Relaxed structures: Pnma SrGd2O4(001) on Pm-3m BaSnO3(110)

2 cells of SrGd2O4(001) on 3 of BaSnO3(110), with [010] along [1-11]; the film is strained by +3.5% and +0.4% in the plane and −0.9% along its normal. The learned potential PET-MAD placed the film on the substrate, for up to three pairs of terminations. DFT then relaxed up to 6 Å on each side of the interface, with the rest of the substrate held and the rest of the film rigid, and the same atoms of each slab alone.

The interface (21 Ba, 32 Gd, 127 O, 21 Sn and 16 Sr atoms), relaxed in r2SCAN+rVV10:
217
Lattice="4.1233 5.8312 0 -8.2465 5.8312 0 0 0 56" pbc="T T F"
O -6.184 4.471 6.501
O -2.061 4.47 6.501
O 2.063 4.471 6.501
Ba -4.122 5.684 7.509
Ba 0.001 5.684 7.509
Ba -4.122 11.515 7.509
O 0.001 2.621 7.653
O -4.122 8.452 7.653
O 0.001 8.452 7.653
Sn -2.06 2.974 7.75
Sn 2.063 2.974 7.75
Sn -2.06 8.805 7.75
O -6.185 7.136 8.949
O -2.061 7.136 8.949
O 2.062 7.136 8.949
O -2.065 4.23 9.321
O 2.058 4.23 9.321
O -2.065 10.061 9.321
O -0.001 0.017 10.58
Ba -0.002 2.889 10.631
Sn -6.185 5.826 10.584
O -4.124 5.848 10.58
Sn -2.062 5.826 10.584
O -0.001 5.848 10.58
Sn 2.061 5.826 10.584
Ba -4.126 8.72 10.631
Ba -0.003 8.72 10.631
O -2.062 1.458 12.053
O -6.185 4.373 12.053
O -2.062 4.373 12.053
O 2.062 4.373 12.053
O -6.185 7.289 12.053
O -2.062 7.289 12.053
Ba 0 0 13.511
O -4.123 2.916 13.511
Sn -2.062 2.916 13.511
O 0 2.916 13.511
Sn 2.062 2.916 13.511
Ba -4.123 5.831 13.511
Ba 0 5.831 13.511
O -4.123 8.747 13.511
Sn -2.062 8.747 13.511
O -2.062 1.458 14.969
O -6.185 4.373 14.969
O -2.062 4.373 14.969
O 2.062 4.373 14.969
O -6.185 7.289 14.969
O -2.062 7.289 14.969
O 0 0 16.427
Ba -4.123 2.916 16.427
Ba 0 2.916 16.427
Sn -6.185 5.831 16.427
O -4.123 5.831 16.427
Sn -2.062 5.831 16.427
O 0 5.831 16.427
Sn 2.062 5.831 16.427
Ba -4.123 8.747 16.427
O -2.062 1.458 17.884
O -6.185 4.373 17.884
O -2.062 4.373 17.884
O 2.062 4.373 17.884
O -6.185 7.289 17.884
O -2.062 7.289 17.884
Ba 0 0 19.342
O -4.123 2.916 19.342
Sn -2.062 2.916 19.342
O 0 2.916 19.342
Sn 2.062 2.916 19.342
Ba -4.123 5.831 19.342
Ba 0 5.831 19.342
O -4.123 8.747 19.342
Sn -2.062 8.747 19.342
O -2.062 1.458 20.8
O -6.185 4.373 20.8
O -2.062 4.373 20.8
O 2.062 4.373 20.8
O -6.185 7.289 20.8
O -2.062 7.289 20.8
Ba 0.006 2.887 22.225
O -0.017 5.848 22.237
Ba -0.02 8.739 22.217
O -4.118 11.637 22.229
Sn -6.169 5.824 22.274
Sn -2.067 5.846 22.255
Sn 2.053 5.825 22.26
O -4.111 5.903 22.259
Ba -4.118 8.756 22.278
O -2.125 4.276 23.559
O 1.961 4.284 23.602
O -6.034 4.317 23.694
O -6.217 7.275 23.771
O -1.998 7.27 23.831
O 2.047 7.251 23.782
Sn -2.088 3.018 25.131
Ba -0.025 5.765 25.111
O -4.102 8.827 25.072
Ba -4.055 11.569 25.097
Sn 2.063 2.958 25.206
Ba -4.164 5.933 25.204
Sn -2.059 8.723 25.322
O -0.115 2.67 25.428
O 0.167 8.307 25.686
O -2.047 4.627 26.29
O 1.844 4.555 26.386
O -5.765 4.378 26.534
O -5.922 7.602 26.838
O -2.419 7.576 27.075
O -4.016 11.085 27.47
Sr 0.302 3.385 27.973
Gd -4.291 9.005 28.139
Sr 2.321 6.299 28.187
Gd -0.361 8.577 28.232
Gd -2.359 5.535 28.326
Gd -6.25 5.899 28.337
O -0.12 6.032 28.512
O -2.172 2.974 28.551
O -4.354 4.822 28.745
O 0.364 1.383 29.514
O 2.289 4.204 29.459
O -4.684 7.351 29.729
O -2.804 9.872 29.736
O -0.212 8.218 30.477
O -2.15 5.348 30.555
Gd -1.986 2.974 30.877
Gd 0.052 5.905 30.877
Gd -6.371 8.282 30.973
Gd -4.3 11.167 30.965
Sr -4.656 4.915 31.238
Sr -2.677 7.879 31.325
O 2.178 6.606 31.641
O 0.086 3.679 31.722
O -6.873 6.408 32.12
O -4.891 9.435 32.204
O -2.754 3.521 32.92
O -0.693 6.437 32.92
O -3.978 6.567 33.358
O -1.917 9.482 33.358
Sr -0.574 1.998 33.717
Sr 1.488 4.914 33.717
Gd -2.218 5.32 34.141
Gd -0.157 8.236 34.141
Gd -6.136 5.856 34.165
Gd -4.075 8.772 34.165
O -6.285 8.226 34.544
O -4.224 11.141 34.544
O -0.598 4.133 35.251
O 1.464 7.049 35.251
O -3.637 4.191 35.729
O -1.575 7.106 35.729
O -6.199 5.925 36.435
O -4.137 8.84 36.435
Gd -2.019 3 36.838
Gd 0.042 5.916 36.838
Gd -6.35 8.293 36.815
Gd -4.288 11.209 36.815
Sr -3.659 6.326 37.263
Sr -1.598 9.242 37.263
O -0.258 1.754 37.62
O 1.803 4.669 37.62
O -1.482 4.799 38.06
O 0.579 7.715 38.06
O -5.602 7.713 38.852
O -3.541 10.629 38.852
O -4.381 4.67 39.297
O -2.319 7.586 39.297
Sr 0.465 3.412 39.652
Sr 2.526 6.328 39.652
Gd -2.227 5.378 40.099
Gd -6.143 5.916 40.076
Gd -0.165 8.294 40.099
Gd -4.081 8.832 40.076
O -2.075 3.01 40.479
O -0.013 5.925 40.479
O 0.485 1.274 41.183
O 2.546 4.19 41.183
O -4.723 7.049 41.663
O -2.661 9.964 41.663
O -2.162 5.311 42.369
O -0.1 8.227 42.369
Gd -2.011 2.943 42.749
Gd 0.051 5.859 42.749
Gd -6.342 8.236 42.772
Gd -4.28 11.151 42.772
Sr -4.701 4.911 43.197
Sr -2.639 7.827 43.197
O 0.144 3.652 43.556
O 2.206 6.567 43.556
O -6.876 6.436 43.992
O -4.814 9.351 43.992
O -2.754 3.521 44.788
O -0.693 6.437 44.788
O -4.023 6.605 45.224
O -1.962 9.521 45.224
Sr -0.64 2.037 45.652
Sr 1.421 4.953 45.652
Gd -2.223 5.333 45.938
Gd -0.161 8.248 45.938
Gd -6.092 5.873 46.017
Gd -4.03 8.789 46.017
O -6.302 8.218 46.385
O -4.241 11.133 46.385
O -0.63 4.209 47.004
O 1.431 7.124 47.004
O -3.823 4.279 47.398
O -1.761 7.195 47.398
O -6.212 5.957 48.4
O -4.151 8.873 48.4
Gd 1.683 2.578 48.487
Gd 3.745 5.493 48.487
Gd -2.141 3.093 48.681
Gd -0.079 6.009 48.681
Sr -3.643 6.337 48.833
Sr -1.581 9.252 48.833
O -0.316 1.803 48.874
O 1.745 4.718 48.874
O -1.829 5.059 49.586
O 0.233 7.975 49.586

The strained slab of Pnma SrGd2O4(001) alone (32 Gd, 64 O and 16 Sr atoms), relaxed in r2SCAN+rVV10:
112
Lattice="4.1233 5.8312 0 -8.2465 5.8312 0 0 0 35.84" pbc="T T F"
O -6.034 8.059 6.734
O -3.973 10.974 6.734
O -4.504 4.79 7.35
O -2.442 7.706 7.35
Sr 0.418 3.496 7.497
Sr 2.479 6.411 7.497
Gd -6.317 6.071 7.646
Gd -4.255 8.987 7.646
Gd -2.5 5.56 7.804
Gd -0.438 8.476 7.804
O -2.136 3.114 7.901
O -0.074 6.03 7.901
O 0.22 1.449 8.948
O 2.281 4.365 8.948
O -4.784 7.177 9.333
O -2.723 10.092 9.333
O -2.256 5.386 9.943
O -0.195 8.302 9.943
Gd -2.001 3.018 10.309
Gd 0.06 5.933 10.309
Gd -6.403 8.32 10.423
Gd -4.341 11.236 10.423
Sr -4.786 4.996 10.732
Sr -2.724 7.911 10.732
O 0.038 3.763 11.13
O 2.1 6.678 11.13
O -7.001 6.556 11.636
O -4.939 9.472 11.636
O -2.796 3.579 12.357
O -0.735 6.494 12.357
O -4.021 6.624 12.796
O -1.959 9.54 12.796
Sr -0.616 2.056 13.154
Sr 1.445 4.971 13.154
Gd -2.261 5.378 13.578
Gd -6.178 5.914 13.602
Gd -0.199 8.293 13.578
Gd -4.117 8.829 13.602
O -6.328 8.283 13.981
O -4.266 11.199 13.981
O -0.64 4.19 14.688
O 1.422 7.106 14.688
O -3.68 4.248 15.166
O -1.618 7.164 15.166
O -6.241 5.982 15.872
O -4.18 8.897 15.872
Gd -2.062 3.058 16.275
Gd 0 5.973 16.275
Gd -6.392 8.35 16.252
Gd -4.33 11.266 16.252
Sr -3.701 6.384 16.7
Sr -1.64 9.299 16.7
O -0.301 1.811 17.057
O 1.761 4.727 17.057
O -1.524 4.857 17.497
O 0.537 7.772 17.497
O -5.645 7.771 18.289
O -3.583 10.686 18.289
O -4.423 4.727 18.734
O -2.361 7.643 18.734
Sr 0.422 3.469 19.089
Sr 2.484 6.385 19.089
Gd -2.269 5.436 19.536
Gd -6.185 5.974 19.513
Gd -0.207 8.351 19.536
Gd -4.123 8.889 19.513
O -2.117 3.067 19.916
O -0.055 5.983 19.916
O 0.442 1.332 20.62
O 2.504 4.247 20.62
O -4.765 7.106 21.1
O -2.703 10.022 21.1
O -2.204 5.369 21.806
O -0.142 8.284 21.806
Gd -2.053 3.001 22.186
Gd 0.009 5.916 22.186
Gd -6.384 8.293 22.209
Gd -4.322 11.209 22.209
Sr -4.743 4.969 22.634
Sr -2.681 7.884 22.634
O 0.102 3.709 22.993
O 2.163 6.625 22.993
O -6.918 6.493 23.43
O -4.857 9.409 23.43
O -2.796 3.579 24.225
O -0.735 6.494 24.225
O -4.066 6.662 24.661
O -2.004 9.578 24.661
Sr -0.682 2.095 25.089
Sr 1.379 5.01 25.089
Gd -2.265 5.39 25.375
Gd -0.203 8.306 25.375
Gd -6.134 5.931 25.455
Gd -4.073 8.846 25.455
O -6.345 8.275 25.822
O -4.283 11.191 25.822
O -0.673 4.266 26.441
O 1.389 7.182 26.441
O -3.865 4.337 26.835
O -1.804 7.252 26.835
O -6.254 6.015 27.837
O -4.193 8.93 27.837
Gd 1.641 2.635 27.925
Gd 3.702 5.551 27.925
Gd -2.183 3.151 28.118
Gd -0.121 6.066 28.118
O -0.359 1.86 28.311
O 1.703 4.776 28.311
Sr -3.685 6.394 28.27
Sr -1.624 9.31 28.27
O -1.871 5.117 29.023
O 0.191 8.032 29.023
